Relaxed structures: amorphous Fe75P15Si10

A learned potential made each cell by melting and quenching, and DFT then relaxed it at 0 K.

A cell of the glass, with its volume free (Fe73P14Si10), relaxed in r2SCAN:
97
Lattice="10.4769 0 0 0 10.4769 0 0 0 10.4769" pbc="T T T"
Fe 4.293 3.317 0.058
Fe 0.177 4.618 0.066
Fe 7.213 9.04 0.137
Fe 1.898 0.456 0.341
Fe 2.507 5.01 0.61
P 4.065 1.248 0.729
Si 2.202 8.597 0.745
Fe 6.309 5.067 0.824
Fe 8.876 6.249 0.758
Fe 8.249 0.679 1.229
Fe 9.488 8.537 1.341
P 10.471 0.326 1.536
Fe 6.398 2.532 1.509
Fe 5.779 0.023 1.618
Fe 4.042 6.91 1.626
Fe 8.856 3.553 1.725
Fe 0.973 6.778 1.741
Fe 6.842 7.18 1.762
P 4.376 4.435 1.963
Fe 3.479 10.056 2.112
Fe 2.63 2.736 2.167
Si 0.518 4.516 2.389
P 7.419 9.218 2.433
Si 7.534 5.119 2.83
Fe 2.741 5.496 3.068
P 8.2 1.916 3.163
Fe 2.571 8.123 3.18
Si 4.721 1.371 3.263
Fe 9.381 6.424 3.291
Fe 5.219 8.535 3.254
Fe 1.434 10.376 3.344
Fe 0.097 1.993 3.434
P 0.3 8.317 3.376
Fe 9.147 10.121 3.514
Fe 5.394 5.804 3.59
Fe 6.436 3.116 3.961
Fe 4.002 3.488 4.053
Fe 6.661 0.222 4.172
Fe 9.439 4.082 4.242
Fe 1.485 3.738 4.334
Fe 7.529 7.818 4.328
Si 2.435 1.632 4.517
Fe 1.031 6.389 4.588
Fe 3.776 9.948 4.661
Fe 3.931 7.188 4.97
Fe 7.388 5.157 5.152
Fe 9.755 8.274 5.326
Fe 0.08 0.212 5.393
Fe 8.495 1.737 5.374
P 2.871 5.108 5.358
Fe 4.876 1.618 5.638
Fe 1.652 8.582 5.561
Si 9.444 6.017 5.815
P 6.009 6.697 5.809
Fe 5.821 9.09 5.894
Si 8.161 9.776 5.896
Fe 0.41 2.442 6.06
Fe 4.922 4.607 6.117
P 6.743 3.092 6.223
Fe 2.407 0.376 6.524
Fe 2.815 2.89 6.572
Fe 0.87 4.847 6.587
Fe 8.925 3.876 6.804
Si 3.574 8.697 6.753
Fe 6.789 0.829 6.969
Fe 7.877 7.425 6.96
Fe 2.809 6.436 7.212
Fe 0.308 7.414 7.41
P 0.468 9.678 7.396
Fe 9.371 0.937 7.57
Fe 4.617 0.034 7.666
Fe 6.863 4.936 7.676
Fe 5.158 7.379 7.798
Fe 5.054 2.798 7.863
Fe 6.797 9.177 8.284
Fe 1.133 1.243 8.41
Fe 7.795 2.499 8.372
Fe 0.13 3.414 8.437
Fe 9.348 5.743 8.424
Fe 2.738 4.082 8.614
Fe 2.322 9.338 8.747
P 1.212 5.703 8.752
Fe 3.387 1.472 8.989
Fe 4.753 5.347 9.083
Si 8.885 7.99 9.184
P 8.078 0.426 9.401
Fe 7.113 6.531 9.372
P 6.264 3.581 9.604
Fe 3.003 7.054 9.588
Fe 5.926 1.133 9.701
Fe 10.28 9.881 9.776
Fe 8.374 4.181 9.983
Fe 0.514 7.396 9.992
Fe 4.347 9.563 10.072
P 5.304 7.464 10.247
Fe 9.832 1.937 10.291
Si 1.704 2.747 10.315

A cell of the glass, with its volume free (Fe77P16Si10), relaxed in r2SCAN:
103
Lattice="10.6672 0 0 0 10.6672 0 0 0 10.6672" pbc="T T T"
Fe 10.375 8.051 0.052
Fe 5.791 4.349 0.198
Fe 0.401 1.139 0.28
Si 8.679 1.704 0.258
Fe 9.254 5.79 0.304
Fe 1.764 9.695 0.33
Fe 8.331 9.883 0.55
Fe 2.482 6.972 0.639
Fe 6.303 2.075 0.72
Si 4.074 2.853 1.038
P 6.187 10.396 1.038
Fe 8.019 3.78 1.201
Fe 4.09 9.418 1.186
Fe 10.436 3.588 1.406
P 2.841 0.717 1.46
Fe 2.111 4.35 1.637
P 10.359 9.819 1.575
Si 0.45 6.187 1.73
Fe 4.272 5.419 1.804
Fe 6.871 5.924 1.791
Fe 6.325 8.221 1.793
Fe 8.937 7.855 2.048
Fe 9.473 1.14 2.373
Fe 1.348 8.401 2.472
Fe 5.159 0.943 2.561
Si 4.024 7.732 2.6
Fe 9.103 5.54 2.773
Si 7.339 1.998 2.93
Fe 5.639 3.653 2.905
Fe 7.573 10.203 2.934
Fe 1.117 0.176 2.987
Fe 2.859 2.32 3.026
Fe 2.359 6.367 3.237
Si 0.588 2.312 3.506
Fe 3.339 10.14 3.461
Fe 9.103 3.325 3.61
Fe 0.71 4.593 3.762
Si 3.472 4.408 3.876
Fe 5.553 9.097 3.867
Fe 9.707 9.582 3.873
P 7.132 5.078 3.961
Fe 0.019 6.961 4.015
Fe 7.618 7.441 4.14
Fe 5.13 6.286 4.158
P 6.228 0.531 4.593
Fe 4.537 2.065 4.727
Fe 8.502 1.113 4.977
Fe 3.558 8.145 4.984
Fe 1.253 8.982 4.998
Fe 2.344 0.949 5.115
Fe 7.13 3.116 5.152
Fe 9.041 5.439 5.239
Si 0.109 0.517 5.318
P 9.554 8.074 5.514
Fe 7.671 9.51 5.497
Fe 2.19 3.315 5.585
Fe 2.376 5.791 5.575
Fe 10.299 2.86 5.685
Fe 4.809 4.133 5.858
Fe 4.517 10.338 5.925
Si 5.882 7.979 5.951
P 0.391 4.904 6.076
Fe 6.743 5.73 6.208
Fe 4.338 6.368 6.699
P 2.253 7.72 6.819
Fe 6.085 1.56 6.884
Fe 0.195 6.931 6.917
Fe 10.123 9.707 7.009
Fe 3.431 1.919 7.091
Fe 8.163 7.47 7.077
Fe 2.125 10.156 7.066
P 8.164 0.173 7.312
Fe 8.707 2.356 7.328
P 6.923 3.835 7.325
Fe 0.778 1.657 7.493
Fe 6.356 9.622 7.6
P 3.389 4.276 7.666
Fe 9.295 4.757 7.673
Fe 4.101 8.647 7.73
Fe 1.186 3.991 8.091
P 4.516 0.264 8.303
Fe 6.097 7.262 8.35
Fe 5.356 4.962 8.524
Fe 3.139 6.439 8.794
P 9.68 6.938 8.816
Fe 1.352 8.167 8.898
Fe 8.422 9.039 8.95
Fe 9.459 0.747 9.016
P 0.768 10.406 8.989
Fe 4.884 2.619 9.122
Fe 7.403 3.053 9.35
Fe 6.874 0.643 9.399
Fe 2.491 1.459 9.372
Fe 7.551 5.471 9.351
Fe 9.818 3.404 9.601
P 3.516 8.494 9.895
Fe 5.852 9.113 9.928
Fe 0.812 5.624 9.975
Fe 3.327 4.512 10.153
P 1.33 3.282 10.336
Fe 4.472 0.708 10.537
Fe 5.05 6.744 10.564
Si 7.539 7.507 10.617

A cell of the glass, with its volume free (Fe73P14Si10), relaxed in r2SCAN:
97
Lattice="10.4837 0 0 0 10.4837 0 0 0 10.4837" pbc="T T T"
Si 6.562 8.19 0.063
Fe 6.772 5.344 0.42
Fe 4.75 2.63 0.517
Fe 7.236 2.762 0.748
Fe 3.788 4.948 0.66
Fe 9.423 5.145 0.72
Fe 10.267 9.602 0.734
P 2.889 1.25 0.952
Fe 6.327 0.488 1.244
Fe 0.717 1.21 1.434
Si 8.738 0.755 1.535
Fe 2.824 7.059 1.528
Fe 2.438 9.452 1.575
Fe 9.512 3.014 1.695
Fe 0.166 7.316 1.719
Fe 1.307 4.978 1.875
Fe 5.052 8.864 1.898
Fe 7.733 8.934 1.909
Fe 5.534 6.437 2.209
Si 8.199 6.664 2.221
Fe 2.859 3.15 2.263
Fe 4.45 1.151 2.596
Fe 5.407 3.71 2.577
Fe 7.656 4.373 2.614
Si 0.374 9.408 2.989
Fe 7.473 1.829 3.174
P 0.748 2.989 3.15
Fe 3.478 5.389 3.211
Fe 9.963 5.393 3.353
Fe 2.103 0.975 3.459
Fe 10.026 1.074 3.605
P 3.735 9.701 3.589
Fe 1.641 7.047 3.699
Si 8.414 9.902 3.934
Fe 6.811 7.848 4.015
Fe 9.488 7.767 4.019
Fe 6.059 10.178 3.998
Fe 4.243 7.611 4.259
P 5.614 1.884 4.422
Fe 9.203 3.289 4.367
Fe 3.915 3.312 4.536
Si 5.492 5.468 4.502
Fe 1.499 4.552 4.579
Fe 7.896 5.71 4.634
Fe 1.832 9.343 4.71
Fe 6.84 3.512 5.244
Fe 3.819 0.826 5.254
Fe 0.9 2.128 5.432
Fe 8.543 1.161 5.537
P 9.865 4.951 5.801
Fe 3.307 5.656 5.829
Fe 0.637 6.78 5.889
P 2.62 7.707 5.938
Si 5.152 9.198 5.945
Fe 10.004 9.475 5.985
Fe 7.525 9.289 6.057
Si 8.792 7.259 6.19
P 2.684 3.547 6.347
Fe 6.36 7.099 6.341
P 1.949 0.294 6.431
Fe 6.159 0.785 6.471
Fe 9.33 3.032 6.875
Fe 5.404 4.941 6.868
Fe 4.733 2.625 6.986
Fe 7.895 5.107 7.107
P 7.117 2.761 7.434
Fe 0.068 0.804 7.473
Fe 0.999 4.626 7.49
Fe 4.273 7.685 7.464
Fe 1.523 8.9 7.504
Fe 3.969 0.105 7.676
Fe 2.229 2.045 7.826
Fe 8.231 0.491 7.902
Fe 2.31 6.564 8.238
Fe 10.304 7.053 8.223
Fe 8.088 8.252 8.201
Fe 5.942 9.327 8.333
P 0.282 2.718 8.594
Fe 3.199 4.109 8.695
Fe 6.445 6.631 8.755
Si 10.039 9.465 8.856
P 4.023 1.937 9.035
P 4.463 5.835 8.98
P 3.228 8.963 9.036
Fe 6.239 1.252 9.11
Fe 5.796 3.841 9.127
P 8.46 5.747 9.183
Fe 8.474 3.399 9.273
Fe 1.675 0.224 9.6
Fe 9.684 1.3 9.93
Fe 1.346 8.17 10.089
Fe 7.934 10.035 10.082
Si 1.206 5.752 10.175
Fe 4.365 7.605 10.322
Fe 1.57 3.169 10.441
Fe 9.05 7.61 10.388
Fe 4.442 10.375 10.393

A cell of the glass, with its volume free (Fe77P16Si10), relaxed in r2SCAN:
103
Lattice="10.663 0 0 0 10.663 0 0 0 10.663" pbc="T T T"
Fe 6.395 5.611 0.003
Fe 7.418 1.52 0.157
Fe 8.904 6.731 0.233
Fe 0.678 7.099 0.165
Fe 3.002 7.916 0.172
Fe 0.234 2.744 0.605
Fe 5.33 9.583 0.64
Fe 8.264 3.939 0.667
P 6.91 7.805 0.952
Fe 9.771 9.033 1.037
P 6.213 3.366 1.237
Fe 4.066 4.179 1.254
Fe 0.578 0.403 1.436
P 9.101 0.794 1.419
Fe 5.145 1.271 1.374
Fe 4.88 6.772 1.488
Fe 3.13 10.418 1.578
Fe 2.509 2.123 1.737
Fe 10.449 4.992 1.692
Fe 2.259 6.348 2.037
P 1.738 4.105 2.116
Fe 7.409 10.153 2.071
Fe 7.602 5.828 2.175
P 3.577 8.277 2.446
Si 10.548 7.096 2.495
Fe 1.336 8.905 2.497
Fe 7.503 2.175 2.673
Fe 8.384 8.004 2.794
P 8.938 3.949 2.931
Fe 10.417 2.203 2.963
Fe 5.908 8.501 3.037
Si 5.531 5.374 3.207
Fe 5.212 3.116 3.343
Si 1.644 0.539 3.43
Fe 9.949 10.188 3.419
Fe 3.857 1.3 3.67
Fe 6.039 0.405 3.795
Fe 3.315 4.758 3.786
Fe 0.837 5.155 3.978
Fe 9.139 5.89 4.082
Fe 1.829 2.852 4.22
Fe 4.284 7.006 4.295
Fe 3.432 9.567 4.331
Fe 1.906 7.332 4.441
Fe 7.297 4.34 4.51
Si 7.82 9.56 4.477
Fe 8.447 1.316 4.676
Si 6.986 6.963 4.662
Fe 10.067 7.973 4.7
Fe 9.899 3.572 5.134
Fe 0.175 1.159 5.22
Si 1.157 9.572 5.223
Fe 6.082 2.375 5.449
Fe 5.516 8.951 5.481
P 4.737 0.503 5.697
Fe 2.479 0.851 5.706
Fe 5.184 5.124 5.691
Fe 3.728 2.989 5.826
Fe 2.588 5.366 6.09
Fe 0.092 5.772 6.133
Fe 9.606 9.937 6.136
Fe 7.006 0.25 6.33
P 8.036 3.181 6.34
Fe 1.178 3.045 6.521
Fe 8.134 5.763 6.523
Fe 7.645 8.451 6.54
Fe 3.613 7.501 6.662
Fe 1.166 7.899 6.867
P 9.577 7.643 6.981
Fe 3.543 9.876 7.169
Fe 9.571 1.564 7.257
P 5.814 7.532 7.321
P 5.506 3.567 7.412
Fe 0.833 10.659 7.634
Fe 9.681 4.001 7.653
Fe 4.807 1.497 7.767
Si 2.581 1.61 7.911
P 1.179 4.808 8.006
Fe 7.277 1.937 8.163
Fe 3.323 3.912 8.237
Si 8.378 10.279 8.151
Fe 5.414 5.596 8.29
Fe 5.988 9.677 8.323
Fe 10.16 6.298 8.565
Fe 2.599 6.405 8.712
P 2.313 8.627 8.664
Fe 7.656 7.34 8.846
Fe 0.794 2.701 8.96
Fe 7.891 4.828 9
Fe 10.044 8.69 9.121
Si 9.074 2.628 9.525
Fe 5.249 7.733 9.637
Fe 3.575 10.372 9.615
P 5.637 0.802 9.729
Fe 5.699 3.295 9.701
Fe 9.912 0.433 9.827
Fe 3.552 2.195 10.11
Si 10.155 4.725 10.134
P 4.063 5.705 10.233
Fe 7.702 9.475 10.245
P 1.634 1.052 10.281
Fe 1.256 9.537 10.422
Fe 1.943 4.662 10.474
